Relaxed structures: Ba2CuPoO6

In Ba2CuPoO6, one Po atom in 4 was replaced by P or Te. All runs used one cell of 40 atoms, in which the atoms and the lattice relaxed.

P substituting for Po in Ba2CuPoO6 (Fm-3m), 1 in 4, relaxed in r2SCAN (VASP):
{"group": "Pm-3m", "cell": {"a": 8.192}, "sites": [["Ba", "8g", 0.2574, 0.2574, 0.2574], ["Cu", "1a", 0, 0, 0], ["Cu", "3c", 0, 0.5, 0.5], ["O", "6e", 0, 0, 0.246], ["O", "6f", 0.2914, 0.5, 0.5], ["O", "12h", 0, 0.2601, 0.5], ["P", "1b", 0.5, 0.5, 0.5], ["Po", "3d", 0, 0, 0.5]]}

P substituting for Po in Ba2CuPoO6 (Fm-3m), 1 in 4, relaxed in PBEsol (VASP):
{"group": "Pm-3m", "cell": {"a": 8.143}, "sites": [["Ba", "8g", 0.257, 0.257, 0.257], ["Cu", "1a", 0, 0, 0], ["Cu", "3c", 0, 0.5, 0.5], ["O", "6e", 0, 0, 0.2435], ["O", "6f", 0.2899, 0.5, 0.5], ["O", "12h", 0, 0.2621, 0.5], ["P", "1b", 0.5, 0.5, 0.5], ["Po", "3d", 0, 0, 0.5]]}

Te substituting for Po in Ba2CuPoO6 (Fm-3m), 1 in 4, relaxed in r2SCAN (VASP):
{"group": "Pm-3m", "cell": {"a": 8.23}, "sites": [["Ba", "8g", 0.253, 0.253, 0.253], ["Cu", "1a", 0, 0, 0], ["Cu", "3c", 0, 0.5, 0.5], ["O", "6e", 0, 0, 0.2468], ["O", "6f", 0.2643, 0.5, 0.5], ["O", "12h", 0, 0.2555, 0.5], ["Po", "3d", 0, 0, 0.5], ["Te", "1b", 0.5, 0.5, 0.5]]}

Te substituting for Po in Ba2CuPoO6 (Fm-3m), 1 in 4, relaxed in PBEsol (VASP):
{"group": "Pm-3m", "cell": {"a": 8.182}, "sites": [["Ba", "8g", 0.2526, 0.2526, 0.2526], ["Cu", "1a", 0, 0, 0], ["Cu", "3c", 0, 0.5, 0.5], ["O", "6e", 0, 0, 0.2441], ["O", "6f", 0.2609, 0.5, 0.5], ["O", "12h", 0, 0.2578, 0.5], ["Po", "3d", 0, 0, 0.5], ["Te", "1b", 0.5, 0.5, 0.5]]}
